HfRuI2Br4 (C2/m)

This crystal was modelled from HfRuI6 (P-31m; itself a constructed crystal) by replacing 66.7% of the I by Br in an ordered pattern.

Method
We optimised the atoms and lattice with plane-wave HSE06+D3 in VASP, keeping the symmetry. For comparison we relaxed it with r2SCAN+D3(BJ) (our DFT code) and the machine-learned potential PET-MAD-S 1.6+D3(BJ).

Computing times, on virtual CPUs of a shared AMD EPYC server
Method | k-points | One run
HSE06+D3 (VASP) | 2×2×2 | not given
r2SCAN+D3(BJ) (our DFT code) | 4×4×4 | 66 s on 1 CPU
GLLB-SC (GPAW) | 4×4×4 | not given
TM (VASP) | 4×4×4 | not given
TPSSh (VASP) | 3×3×2 | not given
PET-MAD-S 1.6+D3(BJ) | n/a | under 1 s on 1 CPU
One run is the wall time to compute the 8-atom cell from scratch, at fixed geometry with those k-points, plus any analysis of its bands, orbitals and charges, which differs between methods. Semilocal runs correct the energies, forces and stresses of HSE06+D3 (VASP) for a coarse k-mesh, and a single run's time leaves them out.

Spin-orbit coupling is left out of the properties listed below, though the crystal holds I. The formation energy's elemental references include the Br2 molecule and the I2 molecule. HSE06+D3 (VASP): In tests on layered crystals, this functional mostly had a layer's own lattice within 1%, but put the layers 2 to 3% too far apart. The HSE06+D3 k-mesh is coarse, which can put its gap about 0.1 eV off.

Structure
data_HfRuI2Br4
_symmetry_space_group_name_H-M 'C2/m'
_symmetry_Int_Tables_number 12
_cell_length_a 7.246
_cell_length_b 11.864
_cell_length_c 6.18
_cell_angle_alpha 90
_cell_angle_beta 92.05
_cell_angle_gamma 90
loop_
_atom_site_label
_atom_site_fract_x
_atom_site_fract_y
_atom_site_fract_z
Ru1 0 0 0.5
Br1 0.1356 0.1519 0.2638
I1 0.6839 0 0.2528
Hf1 0 0 0

Properties
Property | HSE06+D3 | r2SCAN+D3(BJ) | PET-MAD-S 1.6+D3(BJ)
Band gap (eV) | 2.66 | 1.52 | n/a
Formation energy (eV/atom) | n/a | −1.205 | −1.225
Volume per atom (Å³) | 33.19 | 31.61 | 30.82
Bulk modulus (GPa) | n/a | n/a | 15

In HSE06+D3 the valence edge is mainly Ru d. Local-orbital vdW-DF in the program SIESTA disagrees on the volume per atom, giving 35.54 Å³.

Stability
At 0 K, HSE06+D3 finds no imaginary vibration at the zone centre, though rVV10 in our DFT code finds it unstable, with imaginary vibration at the zone centre (down to 42i cm⁻¹).